Relaxed structures: I4/mmm CaO2(001) on Fm-3m CaSe(100)

8 cells of CaO2(001) on 5 of CaSe(100), with [1-10] along [01-3]; the film is strained by +1.1% and +1.1% in the plane and −0.8% along its normal. The learned potential PET-MAD placed the film on the substrate, for up to three pairs of terminations. DFT then relaxed up to 6 Å on each side of the interface, with the rest of the substrate held and the rest of the film rigid, and the same atoms of each slab alone.

The interface (83 Ca, 96 O and 35 Se atoms), relaxed in r2SCAN+rVV10:
214
Lattice="4.1864 8.3727 0 -8.3727 4.1864 0 0 0 51.84" pbc="T T F"
Se -2.093 2.092 6.675
Se -6.279 6.279 6.675
Se -2.093 6.279 6.675
Se 2.094 6.279 6.675
Se -2.093 10.465 6.675
Ca -8.372 4.185 6.787
Ca -4.186 4.185 6.787
Ca 0.001 4.185 6.787
Ca -4.186 8.372 6.787
Ca 0.001 8.372 6.787
Ca -2.093 2.093 9.641
Ca -6.279 6.279 9.641
Ca -2.093 6.279 9.641
Ca 2.094 6.279 9.641
Ca -2.093 10.466 9.641
Se -4.188 4.186 9.682
Se -0.002 4.186 9.682
Se -4.188 8.372 9.682
Se -0.002 8.372 9.682
Se 4.185 8.372 9.682
Ca 0 0 12.62
Se -2.093 2.093 12.62
Ca -4.186 4.186 12.62
Ca 0 4.186 12.62
Se -6.279 6.279 12.62
Se -2.093 6.28 12.62
Se 2.093 6.279 12.62
Ca -4.186 8.373 12.62
Ca 0 8.373 12.62
Se -2.093 10.466 12.62
Se 0 0 15.58
Ca -2.093 2.093 15.58
Se -4.186 4.186 15.58
Se 0 4.186 15.58
Ca -6.279 6.279 15.58
Ca -2.093 6.28 15.58
Ca 2.093 6.279 15.58
Se -4.186 8.373 15.58
Se 0 8.373 15.58
Ca -2.093 10.466 15.58
Ca 0 0 18.54
Se -2.093 2.093 18.54
Ca -4.186 4.186 18.54
Ca 0 4.186 18.54
Se -6.279 6.279 18.54
Se -2.093 6.28 18.54
Se 2.093 6.279 18.54
Ca -4.186 8.373 18.54
Ca 0 8.373 18.54
Se -2.093 10.466 18.54
Ca -2.093 2.092 21.429
Se -4.183 4.195 21.493
Se 0.009 4.183 21.491
Ca -6.284 6.264 21.519
Ca -2.078 6.274 21.52
Ca 2.08 6.284 21.516
Se -4.186 8.371 21.493
Se -0.009 8.374 21.491
Ca -2.088 10.479 21.516
Se -4.188 12.549 21.491
Se -2.091 2.091 24.274
Ca -0.039 0.027 24.442
Ca -0.028 4.141 24.437
Ca -4.144 4.153 24.441
Ca -4.186 8.373 24.357
Ca 0.032 8.414 24.439
Se -6.259 6.25 24.521
Se -2.063 6.296 24.527
Se 2.064 6.26 24.509
Se -2.109 10.492 24.509
O -0.242 0.537 26.763
O -3.935 3.632 26.763
O -0.539 3.932 26.76
O 0.555 8.619 26.761
Ca -2.085 2.086 27.175
O 2.193 5.262 27.338
O -3.1 10.366 27.343
Ca -6.277 4.169 27.41
Ca 0.015 6.269 27.389
O -5.254 6.361 27.362
O -2.168 7.292 27.372
O 0.074 1.042 28.137
O -4.247 3.139 28.142
Ca 1.145 3.177 28.132
O -1.037 4.253 28.135
Ca -3.179 5.317 28.131
Ca 3.189 7.232 28.144
O 1.043 8.291 28.138
Ca -1.125 9.366 28.143
Ca -4.179 8.373 28.23
O 2.094 5.19 28.841
O -3.169 10.487 28.844
O -5.173 6.297 28.866
O -2.12 7.391 28.875
O -2.11 2.152 30.516
O 0.9 3.142 30.534
O -6.29 4.265 30.525
O -3.083 5.182 30.529
O -0.014 6.362 30.525
O 3.066 7.518 30.543
O -0.94 9.551 30.538
O -4.245 8.531 30.564
Ca 2.057 5.255 31.214
Ca -5.234 6.268 31.228
Ca -2.073 7.307 31.233
Ca -3.106 10.497 31.217
Ca -4.158 3.149 31.35
Ca 0.007 1.039 31.351
Ca -1.043 4.166 31.354
Ca 1.04 8.382 31.35
O -2.064 2.028 32.014
O 1.076 3.074 32.014
O -6.25 4.121 32.014
O -3.11 5.168 32.014
O 0.029 6.214 32.014
O 3.169 7.261 32.014
O -4.157 8.307 32.014
O -1.017 9.354 32.014
O 0.03 0.981 33.803
O -4.156 3.074 33.803
O -1.017 4.121 33.803
O 2.123 5.168 33.803
O -5.203 6.214 33.803
O -2.063 7.261 33.803
O 1.077 8.307 33.803
O -3.11 10.4 33.803
Ca -2.063 2.027 34.553
Ca 1.077 3.074 34.553
Ca -6.25 4.121 34.553
Ca -3.11 5.167 34.553
Ca 0.03 6.214 34.553
Ca 3.17 7.26 34.553
Ca -4.156 8.307 34.553
Ca -1.017 9.354 34.553
O 0.03 0.981 35.304
O -4.157 3.074 35.304
O -1.017 4.121 35.304
O 2.123 5.168 35.304
O -5.204 6.214 35.304
O -2.064 7.261 35.304
O 1.076 8.307 35.304
O -3.11 10.4 35.304
O -2.063 2.028 37.093
O 1.077 3.074 37.093
O -6.25 4.121 37.093
O -3.11 5.168 37.093
O 0.03 6.214 37.093
O 3.17 7.261 37.093
O -4.156 8.307 37.093
O -1.017 9.354 37.093
Ca 0.03 0.981 37.844
Ca -4.156 3.074 37.844
Ca -1.017 4.121 37.844
Ca 2.123 5.167 37.844
Ca -5.203 6.214 37.844
Ca -2.063 7.26 37.844
Ca 1.077 8.307 37.844
Ca -3.11 10.4 37.844
O -2.064 2.028 38.594
O 1.076 3.074 38.594
O -6.25 4.121 38.594
O -3.11 5.168 38.594
O 0.029 6.214 38.594
O 3.169 7.261 38.594
O -4.157 8.307 38.594
O -1.017 9.354 38.594
O 0.03 0.981 40.383
O -4.156 3.074 40.383
O -1.017 4.121 40.383
O 2.123 5.168 40.383
O -5.203 6.214 40.383
O -2.063 7.261 40.383
O 1.077 8.307 40.383
O -3.11 10.4 40.383
Ca -2.08 2.027 41.117
Ca 1.06 3.074 41.117
Ca -6.266 4.12 41.117
Ca -3.127 5.167 41.117
Ca 0.013 6.214 41.117
Ca 3.153 7.26 41.117
Ca -4.173 8.307 41.117
Ca -1.033 9.353 41.117
O 0.001 0.984 41.876
O -4.185 3.078 41.876
O -1.045 4.124 41.876
O 2.095 5.171 41.876
O -5.232 6.217 41.876
O -2.092 7.264 41.876
O 1.048 8.31 41.876
O -3.138 10.404 41.876
O -2.067 2.026 43.696
O 1.073 3.072 43.696
O -6.253 4.119 43.696
O -3.113 5.165 43.696
O 0.027 6.212 43.696
O 3.166 7.259 43.696
O -4.16 8.305 43.696
O -1.02 9.352 43.696
Ca 0.021 0.974 44.38
Ca -4.165 3.067 44.38
Ca -1.026 4.114 44.38
Ca 2.114 5.161 44.38
Ca -5.212 6.207 44.38
Ca -2.072 7.254 44.38
Ca 1.068 8.3 44.38
Ca -3.119 10.393 44.38
O -2.077 2.017 45.203
O 1.063 3.064 45.203
O -6.263 4.11 45.203
O -3.123 5.157 45.203
O 0.017 6.204 45.203
O 3.156 7.25 45.203
O -4.17 8.297 45.203
O -1.03 9.343 45.203

The strained slab of I4/mmm CaO2(001) alone (48 Ca and 96 O atoms), relaxed in r2SCAN+rVV10:
144
Lattice="4.1864 8.3727 0 -8.3727 4.1864 0 0 0 32" pbc="T T F"
O 0.111 1.218 7.062
O -4.377 3.21 7.062
O -1.237 4.256 7.063
O 1.903 5.303 7.062
O -5.122 6.45 7.061
O -1.982 7.497 7.062
O 1.158 8.543 7.062
O -3.331 10.536 7.062
Ca -1.988 2.128 7.843
Ca 1.152 3.176 7.842
Ca -6.385 4.152 7.842
Ca -3.245 5.199 7.842
Ca -0.105 6.245 7.842
Ca 3.035 7.292 7.842
Ca -4.081 8.408 7.842
Ca -0.941 9.455 7.842
O -0.102 0.908 8.518
O -4.02 3.09 8.518
O -0.88 4.136 8.519
O 2.259 5.183 8.518
O -5.335 6.141 8.517
O -2.195 7.187 8.518
O 0.945 8.234 8.518
O -2.974 10.416 8.518
O -2.243 2.203 10.303
O 0.897 3.249 10.303
O -6.228 4.364 10.303
O -3.089 5.411 10.303
O 0.052 6.457 10.303
O 3.191 7.504 10.303
O -4.336 8.482 10.303
O -1.196 9.529 10.303
Ca 0.038 1.096 11.028
Ca -4.244 3.158 11.027
Ca -1.104 4.205 11.025
Ca 2.036 5.251 11.027
Ca -5.195 6.329 11.029
Ca -2.056 7.375 11.028
Ca 1.084 8.422 11.029
Ca -3.197 10.484 11.026
O -2.067 2.027 11.771
O 1.073 3.074 11.771
O -6.253 4.12 11.771
O -3.114 5.167 11.771
O 0.026 6.214 11.771
O 3.166 7.26 11.771
O -4.16 8.307 11.771
O -1.02 9.353 11.771
O 0.027 0.981 13.56
O -4.16 3.074 13.56
O -1.02 4.12 13.56
O 2.12 5.167 13.56
O -5.206 6.214 13.56
O -2.066 7.26 13.56
O 1.073 8.307 13.56
O -3.113 10.4 13.56
Ca -2.066 2.027 14.31
Ca 1.073 3.074 14.31
Ca -6.253 4.12 14.31
Ca -3.113 5.167 14.31
Ca 0.027 6.213 14.31
Ca 3.167 7.26 14.31
Ca -4.16 8.306 14.31
Ca -1.02 9.353 14.31
O 0.026 0.981 15.061
O -4.16 3.074 15.061
O -1.02 4.12 15.061
O 2.119 5.167 15.061
O -5.207 6.214 15.061
O -2.067 7.26 15.061
O 1.073 8.307 15.061
O -3.114 10.4 15.061
O -2.066 2.027 16.85
O 1.073 3.074 16.85
O -6.253 4.12 16.85
O -3.113 5.167 16.85
O 0.027 6.214 16.85
O 3.167 7.26 16.85
O -4.16 8.307 16.85
O -1.02 9.353 16.85
Ca 0.027 0.98 17.601
Ca -4.16 3.074 17.601
Ca -1.02 4.12 17.601
Ca 2.12 5.167 17.601
Ca -5.206 6.213 17.601
Ca -2.066 7.26 17.601
Ca 1.073 8.306 17.601
Ca -3.113 10.4 17.601
O -2.067 2.027 18.351
O 1.073 3.074 18.351
O -6.253 4.12 18.351
O -3.114 5.167 18.351
O 0.026 6.214 18.351
O 3.166 7.26 18.351
O -4.16 8.307 18.351
O -1.02 9.353 18.351
O 0.027 0.981 20.14
O -4.16 3.074 20.14
O -1.02 4.12 20.14
O 2.12 5.167 20.14
O -5.206 6.214 20.14
O -2.066 7.26 20.14
O 1.073 8.307 20.14
O -3.113 10.4 20.14
Ca -2.083 2.027 20.875
Ca 1.056 3.073 20.875
Ca -6.27 4.12 20.875
Ca -3.13 5.166 20.875
Ca 0.01 6.213 20.875
Ca 3.15 7.26 20.875
Ca -4.176 8.306 20.875
Ca -1.037 9.353 20.875
O -0.002 0.984 21.633
O -4.188 3.077 21.633
O -1.048 4.123 21.633
O 2.091 5.17 21.633
O -5.235 6.217 21.633
O -2.095 7.263 21.633
O 1.045 8.31 21.633
O -3.142 10.403 21.633
O -2.07 2.025 23.453
O 1.07 3.072 23.453
O -6.256 4.118 23.453
O -3.116 5.165 23.453
O 0.023 6.212 23.453
O 3.163 7.258 23.453
O -4.163 8.305 23.453
O -1.023 9.351 23.453
Ca 0.018 0.974 24.137
Ca -4.168 3.067 24.137
Ca -1.029 4.114 24.137
Ca 2.111 5.16 24.137
Ca -5.215 6.207 24.137
Ca -2.075 7.253 24.137
Ca 1.065 8.3 24.137
Ca -3.122 10.393 24.137
O -2.08 2.017 24.96
O 1.06 3.063 24.96
O -6.266 4.11 24.96
O -3.126 5.157 24.96
O 0.013 6.203 24.96
O 3.153 7.25 24.96
O -4.173 8.296 24.96
O -1.033 9.343 24.96
